Relaxed surfaces of Ba2Gd2O5 (P4mm)

Miller indices refer to the conventional cell with roughly a = 4.5 Å, c = 8.7 Å. A slab's termination, or an adsorbate's site, needn't be the most stable one. Unless it was free, the lattice is the bulk crystal's, which may come from another functional.

A (102) slab (16 Ba, 16 Gd and 40 O atoms), relaxed in r2SCAN with the first 30 atoms held:
72
Lattice="8.9049 0 0 0 12.3736 0 0 0 28.0643" pbc="T T F"
O 0 2.139 12.013
O 4.452 2.139 12.013
Gd 2.226 2.542 12.43
Gd 6.679 2.542 12.43
Gd 2.226 8.738 12.44
Gd 6.679 8.738 12.44
O 0 8.832 12.537
O 4.452 8.832 12.537
Ba 0 11.902 12.514
Ba 4.452 11.902 12.514
Ba 0 5.958 12.765
Ba 4.452 5.958 12.765
O 2.226 0.537 13.559
O 6.679 0.537 13.559
O 2.226 4.038 13.981
O 6.679 4.038 13.981
O 2.226 7.229 14.083
O 6.679 7.229 14.083
O 0 11.309 15.105
O 4.452 11.309 15.105
Gd 2.226 5.533 15.531
Gd 6.679 5.533 15.531
Gd 2.226 11.711 15.522
Gd 6.679 11.711 15.522
O 0 5.627 15.629
O 4.452 5.627 15.629
Ba 0 8.698 15.605
Ba 4.452 8.698 15.605
Ba 0 2.754 15.856
Ba 4.452 2.754 15.856
O 0 11.152 8.63
O 4.452 11.152 8.63
O 0 6.032 8.915
O 4.452 6.032 8.915
Gd 2.226 11.635 9.047
Gd 6.679 11.635 9.047
Gd 2.226 5.739 9.385
Gd 6.679 5.739 9.385
Ba 0 2.565 9.619
Ba 4.452 2.565 9.619
O 2.226 1.18 9.849
O 6.679 1.18 9.85
Ba 0 8.798 9.774
Ba 4.452 8.798 9.774
O 2.226 4.064 10.624
O 6.679 4.064 10.624
O 2.226 10.276 10.715
O 6.679 10.276 10.715
O 2.226 7.278 10.856
O 6.679 7.278 10.856
O 2.226 9.731 16.462
O 6.679 9.731 16.462
O 2.226 0.931 16.977
O 6.679 0.931 16.977
O 2.226 3.817 17.157
O 6.679 3.817 17.157
O 2.226 6.784 17.554
O 6.679 6.784 17.554
Ba 0 5.913 18.307
Ba 4.452 5.913 18.307
Gd 2.226 8.923 18.502
Gd 6.679 8.923 18.502
Gd 2.226 2.297 18.61
Gd 6.679 2.297 18.61
O 0 8.545 18.574
O 4.452 8.545 18.574
Ba 0 11.747 18.764
Ba 4.452 11.747 18.764
O 0 2.187 18.948
O 4.452 2.187 18.948
O 2.226 10.944 19.414
O 6.679 10.945 19.414

A (201) slab (20 Ba, 20 Gd and 50 O atoms), relaxed in r2SCAN with the first 32 atoms held:
90
Lattice="8.9049 0 0 4.4525 17.7498 0 0 0 26.5753" pbc="T T F"
Gd 2.226 8.273 11.646
Gd 6.679 8.273 11.646
O 4.452 8.404 11.679
O 8.905 8.404 11.679
O 6.679 17.279 11.679
O 11.131 17.279 11.679
Ba 4.452 1.577 12.21
Ba 8.905 1.577 12.21
O 2.226 2.983 12.574
O 6.679 2.983 12.574
O 4.452 11.858 12.574
O 8.905 11.858 12.574
Gd 6.679 12.419 12.72
Gd 11.131 12.419 12.72
O 6.679 14.505 13.26
O 11.131 14.505 13.26
Ba 4.452 6.073 13.375
Ba 8.905 6.073 13.375
O 2.226 7.846 13.835
O 6.679 7.846 13.835
Gd 6.679 16.589 13.801
Gd 11.131 16.589 13.801
O 4.452 16.721 13.835
O 8.905 16.721 13.835
Ba 4.452 9.893 14.365
Ba 8.905 9.893 14.365
O 4.452 2.424 14.73
O 8.905 2.424 14.73
O 6.679 11.299 14.73
O 11.131 11.299 14.73
Gd 2.226 2.985 14.875
Gd 6.679 2.985 14.875
Ba 8.969 3.525 7.943
O 4.465 12.911 8.382
O 8.91 12.943 8.404
O 7.209 4.988 8.563
O 1.863 5.112 8.621
Gd 6.68 13.4 8.645
Gd 11.147 13.332 8.701
Ba 3.981 6.568 8.985
Ba 8.857 7.004 9.247
O 2.284 8.451 9.437
O 8.9 0.112 9.466
O 6.687 15.357 9.53
O 4.459 0.144 9.642
O 6.779 9.166 9.638
O 11.134 15.291 9.598
Gd 11.131 17.443 9.569
Gd 6.681 17.49 9.564
Ba 4.552 10.686 9.942
Ba 8.829 10.789 10.002
O 8.925 3.408 10.382
O 11.152 12.152 10.479
O 6.677 12.339 10.487
Gd 6.687 4.257 10.621
O 4.429 4.469 10.644
Gd 2.181 4.221 10.721
Ba 4.473 15.318 11.245
Ba 8.889 15.325 11.242
O 7.086 6.155 11.48
O 1.939 6.136 11.604
O 2.622 5.096 15.348
O 6.286 5.097 15.352
Ba 4.452 14.443 15.497
Ba 8.906 14.331 15.567
Gd 2.238 7.2 15.923
Gd 6.667 7.201 15.926
O 6.62 16.502 16.082
O 11.189 16.502 16.083
O 8.905 7.31 16.234
Ba 4.453 0.451 16.524
O 4.453 7.126 16.641
Ba 8.904 0.771 16.756
O 2.458 2.115 16.888
O 6.444 2.114 16.891
Gd 6.665 11.46 16.855
Gd 11.145 11.46 16.855
Ba 4.454 4.131 17.042
O 6.65 13.691 16.962
O 11.16 13.691 16.963
O 4.452 11.098 17.134
O 8.905 11.122 17.134
O 6.664 9.101 17.313
O 11.146 9.102 17.31
Gd 6.653 15.572 17.984
Gd 11.156 15.572 17.985
O 8.905 15.87 18.1
O 4.452 16.011 18.237
Ba 8.906 8.892 18.269
Ba 4.452 8.911 18.372

A (110) slab (8 Ba, 8 Gd and 20 O atoms), relaxed in RPBE with the first 22 atoms held:
36
Lattice="6.3912 0 0 0 8.9234 0 0 0 28.5824" pbc="T T F"
O 1.598 1.82 11.096
O 4.793 1.82 11.096
O 1.598 5.597 11.096
O 4.793 5.597 11.096
Ba 3.196 0.09 12.693
Gd 0 1.681 12.693
Ba 3.196 4.19 12.693
Gd 0 6.233 12.693
O 0 8.415 12.693
O 1.598 1.82 14.291
O 4.793 1.82 14.291
O 1.598 5.597 14.291
O 4.793 5.597 14.291
Ba 0 0.09 15.889
Gd 3.196 1.681 15.889
Ba 0 4.19 15.889
Gd 3.196 6.233 15.889
O 3.196 8.415 15.889
O 1.598 1.82 17.487
O 4.793 1.82 17.487
O 1.598 5.597 17.487
O 4.793 5.597 17.487
O 0.761 1.566 8.403
O 3.469 3.91 8.876
Gd 2.751 1.705 9.267
O 3.427 8.297 9.45
Ba 6.037 3.621 9.472
Gd 3.182 5.99 9.688
Ba 6.045 8.729 9.693
Gd 6.378 5.99 18.895
Ba 2.85 8.73 18.889
Ba 2.841 3.621 19.11
O 0.231 8.297 19.133
Gd 5.947 1.705 19.316
O 0.273 3.91 19.706
O 3.957 1.566 20.18

A (110) slab with H added as an adsorbate (8 Ba, 8 Gd, 1 H and 20 O atoms, net moment 0.4 μB), relaxed in RPBE with the first 25 atoms held:
37
Lattice="6.3912 0 0 0 8.9234 0 0 0 28.5824" pbc="T T F"
O 0.761 1.566 7.153
O 3.469 3.91 7.626
Gd 2.751 1.705 8.017
Ba 6.037 3.621 8.222
O 3.427 8.297 8.2
Gd 3.182 5.99 8.438
Ba 6.045 8.729 8.443
O 1.598 1.82 9.846
O 4.793 1.82 9.846
O 1.598 5.597 9.846
O 4.793 5.597 9.846
Ba 3.196 0.09 11.443
Gd 0 1.681 11.443
Ba 3.196 4.19 11.443
Gd 0 6.233 11.443
O 0 8.415 11.443
O 1.598 1.82 13.041
O 4.793 1.82 13.041
O 1.598 5.597 13.041
O 4.793 5.597 13.041
Ba 0 0.09 14.639
Gd 3.196 1.681 14.639
Ba 0 4.19 14.639
Gd 3.196 6.233 14.639
O 3.196 8.415 14.639
O 4.978 1.755 16.153
O 1.594 5.947 16.296
O 4.695 5.842 16.403
O 1.718 1.722 16.46
Ba 2.959 3.858 17.648
Ba 2.913 8.548 17.552
Gd 6.384 6.117 17.731
Gd 6.253 1.75 17.896
O 0.383 8.386 18.044
O 0.413 3.938 18.303
O 4.078 1.646 19.041
H 4.062 1.642 20.01

A (110) slab (8 Ba, 8 Gd and 20 O atoms), relaxed in RPBE with the first 25 atoms held:
36
Lattice="6.3912 0 0 0 8.9234 0 0 0 28.5824" pbc="T T F"
O 0.761 1.566 7.153
O 3.469 3.91 7.626
Gd 2.751 1.705 8.017
Ba 6.037 3.621 8.222
O 3.427 8.297 8.2
Gd 3.182 5.99 8.438
Ba 6.045 8.729 8.443
O 1.598 1.82 9.846
O 4.793 1.82 9.846
O 1.598 5.597 9.846
O 4.793 5.597 9.846
Ba 3.196 0.09 11.443
Gd 0 1.681 11.443
Ba 3.196 4.19 11.443
Gd 0 6.233 11.443
O 0 8.415 11.443
O 1.598 1.82 13.041
O 4.793 1.82 13.041
O 1.598 5.597 13.041
O 4.793 5.597 13.041
Ba 0 0.09 14.639
Gd 3.196 1.681 14.639
Ba 0 4.19 14.639
Gd 3.196 6.233 14.639
O 3.196 8.415 14.639
O 5.06 1.932 15.967
O 1.55 5.808 16.182
O 4.676 5.687 16.299
O 1.783 1.876 16.419
Gd 6.353 6.097 17.61
Ba 2.866 8.752 17.677
Gd 6.026 1.81 17.93
Ba 2.889 3.752 17.888
O 0.223 8.394 17.852
O 0.307 4.019 18.397
O 4.032 1.679 18.783

A (110) slab with CO added as an adsorbate (8 Ba, 1 C, 8 Gd and 21 O atoms), relaxed in r2SCAN with the first 20 atoms held:
38
Lattice="6.2967 0 0 0 8.5911 0 0 0 28.3935" pbc="T T F"
O 3.981 1.564 7.293
O 0.339 3.859 7.594
Gd 5.987 1.724 8.112
Ba 2.898 3.635 8.144
O 0.259 8.079 8.225
Gd 6.252 5.856 8.418
Ba 2.889 8.351 8.464
O 1.719 1.84 9.637
O 4.559 5.452 9.684
O 1.509 5.595 9.86
O 4.98 1.845 10.05
Gd 3.148 1.686 11.373
Ba 0 3.937 11.373
Gd 3.148 5.968 11.373
O 3.148 8.124 11.373
Ba 0 8.581 11.373
O 1.574 1.821 12.947
O 4.723 1.821 12.947
O 1.574 5.389 12.947
O 4.723 5.389 12.947
Ba 3.144 3.851 14.5
Gd 6.293 5.967 14.473
O 6.276 8.128 14.539
Ba 3.178 0.039 14.564
Gd 6.295 1.69 14.552
O 1.794 1.969 15.911
O 4.712 5.385 16.059
O 1.474 5.49 16.134
O 4.823 1.828 16.244
O 3.34 8.073 17.32
Gd 3.153 5.943 17.399
Ba 6.093 8.193 17.401
Ba 6.296 3.536 17.737
Gd 2.876 1.598 17.801
O 0.916 1.264 18.582
O 2.458 3.971 18.652
C 3.716 3.774 18.986
O 4.386 4.852 19.197

A (110) slab with CO added as an adsorbate (8 Ba, 1 C, 8 Gd and 21 O atoms), relaxed in r2SCAN with the first 20 atoms held:
38
Lattice="6.2967 0 0 0 8.5911 0 0 0 28.3935" pbc="T T F"
O 3.981 1.564 7.293
O 0.339 3.859 7.594
Gd 5.987 1.724 8.112
Ba 2.898 3.635 8.144
O 0.259 8.079 8.225
Gd 6.252 5.856 8.418
Ba 2.889 8.351 8.464
O 1.719 1.84 9.637
O 4.559 5.452 9.684
O 1.509 5.595 9.86
O 4.98 1.845 10.05
Gd 3.148 1.686 11.373
Ba 0 3.937 11.373
Gd 3.148 5.968 11.373
O 3.148 8.124 11.373
Ba 0 8.581 11.373
O 1.574 1.821 12.947
O 4.723 1.821 12.947
O 1.574 5.389 12.947
O 4.723 5.389 12.947
Ba 3.091 3.844 14.439
Gd 6.271 5.996 14.475
O 0.185 8.14 14.487
Ba 3.094 0.026 14.56
Gd 6.291 1.677 14.577
O 1.81 1.856 15.878
O 4.576 5.649 15.957
O 1.31 5.208 16.128
O 4.819 1.672 16.329
Gd 3.04 5.687 17.386
O 2.619 8.007 17.646
Ba 6.249 8.461 17.632
Ba 6.05 3.723 17.785
Gd 2.872 1.887 17.855
O 3.537 3.88 18.345
C 3.536 7.769 18.624
O 0.888 1.773 18.667
O 3.971 0.199 19.215

A (110) slab with CO added as an adsorbate (8 Ba, 1 C, 8 Gd and 21 O atoms), relaxed in r2SCAN with the first 20 atoms held:
38
Lattice="6.2967 0 0 0 8.5911 0 0 0 28.3935" pbc="T T F"
O 3.981 1.564 7.293
O 0.339 3.859 7.594
Gd 5.987 1.724 8.112
Ba 2.898 3.635 8.144
O 0.259 8.079 8.225
Gd 6.252 5.856 8.418
Ba 2.889 8.351 8.464
O 1.719 1.84 9.637
O 4.559 5.452 9.684
O 1.509 5.595 9.86
O 4.98 1.845 10.05
Gd 3.148 1.686 11.373
Ba 0 3.937 11.373
Gd 3.148 5.968 11.373
O 3.148 8.124 11.373
Ba 0 8.581 11.373
O 1.574 1.821 12.947
O 4.723 1.821 12.947
O 1.574 5.389 12.947
O 4.723 5.389 12.947
Gd 6.28 6.038 14.399
Gd 6.289 1.739 14.518
O 0.022 8.187 14.459
Ba 3.131 3.874 14.595
Ba 3.138 0.06 14.672
O 4.674 5.731 16.008
O 4.665 1.895 16.082
O 1.367 5.555 16.144
O 1.583 1.946 16.156
Ba 5.991 8.168 17.228
Gd 3.051 5.927 17.414
O 3.385 8.131 17.393
Ba 6.038 3.758 17.562
Gd 3.019 1.76 17.892
O 3.544 3.931 18.077
O 5.561 1.459 18.998
C 0.569 1.355 19.087
O 1.218 2.419 19.408

A (110) slab with CO added as an adsorbate (8 Ba, 1 C, 8 Gd and 21 O atoms), relaxed in r2SCAN with the first 20 atoms held:
38
Lattice="6.2967 0 0 0 8.5911 0 0 0 28.3935" pbc="T T F"
O 3.981 1.564 7.293
O 0.339 3.859 7.594
Gd 5.987 1.724 8.112
Ba 2.898 3.635 8.144
O 0.259 8.079 8.225
Gd 6.252 5.856 8.418
Ba 2.889 8.351 8.464
O 1.719 1.84 9.637
O 4.559 5.452 9.684
O 1.509 5.595 9.86
O 4.98 1.845 10.05
Gd 3.148 1.686 11.373
Ba 0 3.937 11.373
Gd 3.148 5.968 11.373
O 3.148 8.124 11.373
Ba 0 8.581 11.373
O 1.574 1.821 12.947
O 4.723 1.821 12.947
O 1.574 5.389 12.947
O 4.723 5.389 12.947
Gd 6.287 5.964 14.442
O 0.038 8.125 14.442
Ba 3.107 8.458 14.447
Gd 6.293 1.696 14.515
Ba 3.156 3.889 14.65
O 1.626 2.052 16.048
O 4.856 2.019 16.223
O 1.452 5.535 16.159
O 4.805 5.573 16.153
O 3.501 8.12 16.861
Ba 6.024 8.039 17.182
Gd 3.055 1.725 17.649
Ba 6.09 3.758 17.631
Gd 3.016 5.986 17.552
O 3.467 3.873 18.169
O 1.031 0.898 18.909
C 1.977 0.009 19.149
O 1.61 7.348 19.068
